Relaxed structures: amorphous Hf94Si6 oxynitride with 32% N

A learned potential made each cell by melting and quenching, and DFT then relaxed it at 0 K.

A cell of the glass, with its volume free (Hf34N20O42Si2), relaxed in r2SCAN+rVV10:
98
Lattice="10.9154 0 0 0 10.9154 0 0 0 10.9154" pbc="T T T"
Hf 0.582 3.222 0.241
O 3.583 5.892 0.164
O 1.409 1.207 0.422
Hf 7.122 6.582 0.384
O 10.857 5.136 0.491
O 4.207 0.642 0.709
O 2.504 3.415 0.913
Hf 8.428 9.488 0.948
Hf 3.032 9.825 0.954
Hf 6.149 1.191 1.432
Hf 4.132 4.638 1.59
O 5.871 5.733 1.746
O 8.468 5.58 1.782
O 10.597 2.763 1.881
O 7.299 7.943 1.954
O 4.304 8.966 2.225
N 7.085 10.507 2.248
O 5.319 2.948 2.385
N 9.844 10.085 2.379
Hf 0.439 0.892 2.481
Hf 10.328 5.445 2.556
N 1.712 10.051 2.619
O 0.257 7.154 2.786
O 7.582 2.059 2.952
O 3.197 5.225 3.126
Hf 7.264 6.292 3.311
Hf 5.754 9.398 3.448
Si 6.468 3.041 3.571
Hf 0.187 8.933 3.648
Hf 8.513 0.086 3.831
O 4.771 0.509 3.78
N 1.84 1.642 3.804
O 0.582 4.536 3.885
O 6.442 4.601 4.053
O 9.067 5.992 4.226
Hf 2.784 10.795 4.208
N 10.172 1.125 4.387
O 6.663 7.816 4.514
Hf 2.203 5.623 4.744
Hf 0.433 2.728 4.904
O 2.43 7.531 4.968
O 6.24 2.502 5.101
O 4.399 9.402 5.102
N 9.456 9.385 5.138
O 1.245 9.887 5.23
N 6.951 10.529 5.22
Hf 5.367 0.782 5.728
O 4.148 5.682 5.746
O 9.627 3.555 5.897
O 0.455 6.168 6.122
Hf 7.636 8.82 6.131
O 1.927 4.096 6.199
Hf 5.527 4.287 6.161
Hf 9.408 5.577 6.213
Hf 3.979 7.825 6.247
Hf 10.677 10.778 6.224
O 3.251 0.549 6.285
O 7.367 5.179 6.432
O 4.448 2.651 6.711
N 0.631 1.775 6.777
N 5.88 7.872 7.225
Hf 2.521 2.452 7.332
N 8.796 7.167 7.513
O 9.398 0.573 7.7
Hf 9.795 2.634 7.725
Hf 1.175 5.368 7.801
N 3.332 9.131 7.753
Si 3.552 10.78 7.77
O 5.236 0.024 7.853
Hf 6.923 6.327 8.099
O 0.408 9.641 8.122
O 7.766 9.557 8.095
O 7.747 2.41 8.189
N 5.566 4.678 8.214
O 2.893 6.53 8.216
N 10.251 4.649 8.25
Hf 9.528 8.651 8.842
N 2.731 0.881 8.857
N 2.325 3.768 8.984
O 0.377 7.04 9.028
Hf 5.461 8.999 9.027
Hf 7.859 0.44 9.23
Hf 2.031 8.355 9.168
Hf 3.88 5.117 9.333
O 10.593 2.199 9.648
Hf 6.725 3.434 9.574
Hf 0.444 0.154 9.714
O 5.929 7.157 9.792
N 7.798 5.122 9.923
Hf 9.75 5.843 9.883
N 9.421 10.441 10.206
O 3.835 8.777 10.269
O 6.67 9.979 10.362
Hf 3.269 2.044 10.519
O 4.79 3.448 10.517
N 8.871 7.686 10.553
N 7.118 1.762 10.725
N 1.341 9.507 10.65

A cell of the glass, with its volume free (Hf34N20O42Si2), relaxed in r2SCAN+rVV10:
98
Lattice="10.7273 0 0 0 10.7273 0 0 0 10.7273" pbc="T T T"
O 4.767 8.85 0.05
Si 10.324 8.431 0.069
Hf 8.444 0.15 0.274
O 1.398 3.468 0.29
N 6.418 6.227 0.321
O 4.02 5.459 0.455
Hf 2.582 1.733 0.696
O 6.28 3.564 1.145
O 7.389 9.235 1.057
O 10.066 9.617 1.213
O 0.608 7.549 1.262
N 6.82 1.057 1.414
N 9.457 1.713 1.362
Hf 7.664 7.368 1.487
Hf 5.615 10.092 1.502
O 4.059 0.656 1.609
Hf 10.211 5.788 1.589
O 8.394 4.858 1.671
Hf 5.31 5.254 2.069
Hf 7.846 2.752 2.372
O 0.951 4.883 2.497
N 1.963 1.826 2.783
N 6.093 7.07 2.903
O 4.342 3.591 3.049
O 3.597 5.985 3.031
N 9.243 7.165 2.966
Hf 0.209 8.693 3.034
Hf 10.706 1.62 3.109
O 9.655 3.316 3.361
O 5.118 9.67 3.378
Hf 3.266 0.29 3.549
N 2.37 9.019 3.491
Hf 2.478 4.342 3.576
Hf 4.093 7.82 3.643
O 6.755 4.608 3.684
O 10.17 10.496 3.715
N 7.466 2.092 4.354
Hf 7.542 6.477 4.354
N 4.827 1.168 4.649
Hf 5.595 3.079 4.625
O 9.142 5.371 5.004
O 1.823 5.816 4.994
N 0.208 8.459 5.194
O 7.013 8.56 5.165
Hf 6.681 10.64 5.156
Hf 9.121 3.247 5.287
N 10.7 1.856 5.416
O 2.725 3.471 5.434
O 2.654 0.047 5.51
N 3.932 7.607 5.649
Hf 0.009 6.453 5.708
O 5.011 4.657 5.792
Hf 10.14 10.573 5.822
Hf 2.161 8.864 5.98
O 6.982 6.265 6.297
N 8.275 0.311 6.457
O 0.083 4.486 6.514
Hf 3.358 5.54 6.502
Hf 4.172 1.038 6.558
Hf 5.745 7.834 6.692
O 5.742 2.475 6.81
Hf 1.322 2.85 6.777
N 5.508 10.249 6.824
O 8.298 3.487 7.179
O 1.655 7.112 7.257
O 0.735 10.122 7.265
Hf 6.29 4.578 7.494
O 9.732 6.809 7.526
O 2.474 1.474 7.699
O 2.597 4.317 7.929
Hf 7.521 1.551 8.034
N 4.873 6.016 7.994
O 3.269 9.3 7.968
Hf 9.798 4.773 8.292
O 0.17 2.981 8.44
O 7.844 5.563 8.696
N 6.369 8.18 8.661
Hf 8.361 7.648 8.834
Hf 1.933 10.583 8.839
Si 1.442 7.114 8.894
Hf 5.163 9.904 8.951
N 6.553 3.25 9.224
O 0.706 5.71 9.328
O 9.027 1.338 9.359
N 6.603 0.447 9.557
O 2.845 6.817 9.606
O 0.84 8.485 9.576
O 9.209 9.306 9.642
O 3.851 0.562 9.749
Hf 2.632 4.642 9.943
Hf 4.905 6.951 9.892
O 9.513 4.181 10.24
Hf 10.511 2.336 10.343
O 3.805 3.026 10.408
N 1.127 0.755 10.47
Hf 7.526 4.614 10.516
Hf 5.595 2.049 10.555
N 9.205 7.058 10.697

A cell of the glass, with its volume free (Hf35N20O44Si2), relaxed in r2SCAN+rVV10:
101
Lattice="10.8815 0 0 0 10.8815 0 0 0 10.8815" pbc="T T T"
Hf 0.568 3.176 0.306
O 4.948 4.809 0.285
O 5.318 7.798 0.325
Hf 6.348 3.303 0.381
Hf 2.817 0.93 0.454
N 9.257 9.259 0.552
O 10.615 6.464 0.694
N 4.066 10.115 0.677
N 4.597 2.064 0.752
Hf 0.679 8.262 0.823
O 1.385 10.156 0.796
Hf 7.302 8.565 0.905
O 7.39 1.647 0.999
O 2.291 4.201 1.078
Hf 9.006 5.188 1.197
Hf 5.727 0.395 1.399
O 2.507 7.308 1.389
O 1.337 1.708 1.561
O 9.992 3.464 1.804
O 9.366 0.683 2.035
Hf 4.101 8.474 1.986
O 7.833 6.945 2.142
N 7.287 4.156 2.199
Hf 0.305 0.059 2.321
Hf 3.031 5.383 2.461
O 6.125 9.447 2.47
Hf 8.431 2.409 2.686
O 4.815 6.393 2.821
O 0.083 8.794 2.843
O 9.767 5.696 3.067
O 6.565 1.403 3.324
Hf 6.553 5.648 3.508
Hf 9.13 7.783 3.631
N 3.087 9.011 3.73
O 3.411 3.672 3.803
O 1.116 0.661 3.927
N 1.717 5.926 3.874
O 4.547 0.351 3.984
Si 0.072 5.542 4.19
Hf 4.944 2.36 4.305
O 8.513 9.544 4.462
O 8.723 2.231 4.556
Hf 6.758 10.558 4.559
O 5.994 4.124 4.728
Hf 1.455 8.112 4.685
O 7.616 6.89 4.759
N 10.488 7.036 4.932
Si 3.997 9.91 4.866
N 0.105 4.214 5.215
N 5.463 9.175 5.345
Hf 2.182 4.023 5.453
Hf 1.229 0.463 5.823
Hf 9.522 3.043 6.135
N 0.418 9.374 6.071
O 3.184 10.591 6.126
O 5.469 6.308 6.205
N 5.026 2.094 6.287
O 2.576 7.813 6.327
N 7.331 0.102 6.471
N 2.059 2.312 6.464
Hf 6.626 7.934 6.485
N 10.303 1.098 6.566
O 3.49 4.933 6.648
Hf 9.226 10.206 6.638
O 8.78 4.935 6.738
Hf 5.518 4.23 6.788
Hf 9.779 6.596 6.795
O 7.432 3.038 7.054
N 8.624 8.244 7.256
Hf 3.917 6.892 7.502
O 0.748 6.597 7.647
Hf 6.465 1.398 7.736
Hf 3.333 1.488 7.803
Hf 1.444 8.812 7.878
O 1.608 0.005 8.108
O 9.998 3.077 8.191
O 6.5 5.11 8.314
N 5.659 7.875 8.331
O 4.538 3.107 8.546
O 4.873 0.237 8.556
Hf 0.01 1.264 8.593
Hf 8.342 4.199 8.751
O 9.312 6.225 8.846
O 3.205 8.552 8.8
N 9.403 10.564 8.806
O 3.906 5.808 9.176
Hf 9.19 8.474 9.345
O 7.254 2.493 9.512
O 1.493 4.468 9.646
Hf 0.256 5.994 9.564
N 0.381 8.183 9.635
Hf 4.919 9.405 9.643
N 2.21 2.008 9.713
Hf 5.905 6.27 9.892
Hf 3.409 3.956 10.049
O 7.611 7.478 10.164
O 9.912 4.367 10.378
O 10.284 1.614 10.512
O 7.483 4.967 10.59
N 6.731 10.293 10.677
Hf 8.701 0.31 10.81

A cell of the glass, with its volume free (Hf34N20O42Si2), relaxed in r2SCAN+rVV10:
98
Lattice="11.0514 0 0 0 11.0514 0 0 0 11.0514" pbc="T T T"
O 8.027 3.351 0.076
N 6.627 7.837 0.452
O 0.648 10.7 0.635
Hf 2.366 5.874 0.72
N 3.868 3.307 0.897
O 5.501 0.561 0.957
Hf 6.69 5.953 1.031
Hf 10.358 6.612 1.051
Hf 2.355 9.607 1.101
N 7.698 10.136 1.159
N 9.695 1.741 1.314
O 0.527 4.958 1.382
O 8.672 5.544 1.393
Hf 5.675 9.502 1.479
N 2.101 7.636 1.608
Hf 3.694 1.353 1.83
Hf 8.496 3.461 2.022
Hf 0.333 0.87 2.195
O 6.616 4.107 2.249
O 5.202 6.143 2.427
O 3.634 10.454 2.357
N 1.784 2.153 2.471
Hf 8.527 0.07 2.616
Hf 4.603 4.113 2.654
O 2.701 5.063 2.667
O 10.61 7.338 2.811
Hf 1.059 3.928 3.163
O 1.166 9.854 3.157
O 7.801 1.921 3.354
O 4.889 2.177 3.374
N 5.356 8.704 3.365
O 9.976 3.814 3.522
Hf 1.326 7.69 3.566
O 9.287 9.599 3.715
N 10.356 0.849 3.994
O 6.999 10.704 4.168
Hf 5.094 6.899 4.32
O 4.438 4.715 4.662
O 0.814 5.947 4.698
Si 5.74 9.632 4.68
Hf 6.118 1.504 4.793
Hf 9.346 2.405 4.802
O 3.176 7.064 4.808
O 1.846 3.54 4.969
Hf 0.475 10.437 5.015
O 0.61 8.441 5.399
Hf 8.462 9.481 5.449
O 4.903 10.841 5.414
O 6.462 5.879 5.507
N 7.359 2.938 5.735
Hf 2.548 5.19 5.66
O 8.993 7.636 5.846
N 6.41 8.536 5.819
O 2.054 0.09 5.891
O 4.748 2.226 6.196
Hf 5.661 4.103 6.286
Hf 10.826 6.808 6.338
O 10.008 10.327 6.462
N 9.887 2.222 6.745
O 9.238 5.489 6.852
O 7.467 10.802 6.87
Hf 3.539 0.729 6.964
Hf 7.57 6.686 6.972
O 3.969 4.982 7.191
O 1.151 5.422 7.251
Hf 8.64 3.666 7.522
Hf 9.102 0.656 7.751
Hf 6.146 9.41 7.772
N 6.688 4.723 8.051
O 10.874 7.668 8.114
O 4.978 7.53 8.216
N 4.279 10.266 8.239
O 2.264 1.344 8.397
O 7.605 8.09 8.436
N 8.101 2.127 8.861
Hf 4.62 5.681 8.977
Hf 0.752 4.745 9.116
O 9.857 4.174 9.182
N 4.909 2.161 9.311
O 10.289 0.558 9.408
Hf 3.498 8.587 9.352
O 2.786 4.589 9.526
O 6.771 10.342 9.521
Hf 1.236 0.165 9.747
Hf 6.57 3.249 9.703
Si 0.214 7.919 9.681
N 1.512 9.137 9.683
Hf 4.969 0.225 10.096
O 0.794 2.817 10.121
Hf 3.056 2.662 10.16
Hf 9.748 2.38 10.326
N 0.755 6.377 10.331
O 3.605 6.774 10.327
O 5.821 5.045 10.53
Hf 8.005 8.948 10.57
N 9.925 8.178 10.722
N 2.899 0.709 10.961
N 4.217 9.378 10.996

A cell of the glass, with its volume free (Hf34N20O42Si2), relaxed in r2SCAN+rVV10:
98
Lattice="10.801 0 0 0 10.801 0 0 0 10.801" pbc="T T T"
Hf 8.005 4.319 0.207
Hf 4.942 8.783 0.154
N 0.249 7.605 0.567
N 4.815 6.517 0.739
N 9.952 5.092 0.765
N 2.97 9.025 0.792
Hf 2.193 0.317 0.873
O 6.302 3.668 0.89
N 0.741 1.816 1.016
O 9.1 0.008 1.19
O 8.814 2.699 1.326
O 7.531 6.13 1.28
Hf 0.821 3.872 1.381
Hf 4.56 4.341 1.46
Hf 2.128 6.978 1.574
O 8.707 8.451 1.682
O 2.475 4.987 1.77
O 6.393 0.614 1.905
Si 6.093 6.712 1.911
Hf 9.598 6.685 2.045
N 5.965 8.443 2.123
O 4.02 2.822 2.543
Hf 7.584 9.944 2.598
N 3.35 0.071 2.921
N 0.665 6.717 3.027
Hf 5.063 1.288 3.12
Hf 9.42 2.352 3.212
N 0.1 3.719 3.234
N 5.662 5.647 3.214
O 3.207 7.389 3.313
Hf 4.419 9.055 3.573
O 8.95 5.803 3.834
O 0.456 9.556 4
O 8.379 0.721 4.062
O 5.965 10.128 4.192
O 0.141 1.344 4.337
O 7.984 3.266 4.268
O 8.408 9.001 4.302
Hf 1.889 0.201 4.435
Hf 1.441 7.811 4.532
Hf 0.048 5.194 4.566
Hf 4.255 6.053 4.723
O 5.56 1.857 4.999
Hf 7.395 5.154 5.007
O 2.853 9.314 5.177
Hf 9.733 10.38 5.192
N 2.192 5.809 5.377
N 4.995 7.833 5.364
O 10.676 7.157 5.499
O 2.649 1.688 5.627
Hf 6.954 8.71 5.71
O 5.394 4.826 5.809
Hf 7.524 1.832 5.871
N 10.461 4.088 6.211
O 0.762 0.077 6.277
Hf 0.685 2.264 6.389
N 7.866 6.829 6.372
O 7.324 10.602 6.51
Hf 4.437 1.41 6.63
O 9.427 1.615 6.599
N 7.569 3.897 6.726
Si 2.085 5.334 7.025
N 9.549 9.333 6.955
Hf 9.879 7.341 7.238
Hf 3.964 8.627 7.211
O 4.49 10.442 7.29
O 1.876 3.738 7.381
O 6.257 1.934 7.511
Hf 5.679 3.979 7.626
O 3.597 5.643 7.66
O 6.216 8.502 7.665
Hf 9.209 3.878 7.801
O 0.965 6.213 7.848
O 2.045 9.216 7.896
O 4.019 2.771 8.005
Hf 0.188 10.29 8.105
O 0.791 1.608 8.396
Hf 7.283 6.809 8.46
Hf 7.312 10.03 8.645
N 9.141 5.753 8.722
O 10.734 8.235 8.989
N 6.126 5.262 9.128
N 4.057 8.037 9.209
O 9.216 0.003 9.335
Hf 2.398 2.821 9.281
O 8.819 2.937 9.599
Hf 4.155 5.977 9.646
N 8.027 8.343 9.607
Hf 1.963 8.473 9.797
Hf 0.108 5.99 9.9
O 0.964 4.094 9.986
O 5.935 10.23 10.01
O 3.121 1.205 10.286
O 2.184 6.469 10.266
O 0.782 10.237 10.332
O 3.686 4.066 10.378
Hf 9.767 1.465 10.779
Hf 9.614 9.074 10.772
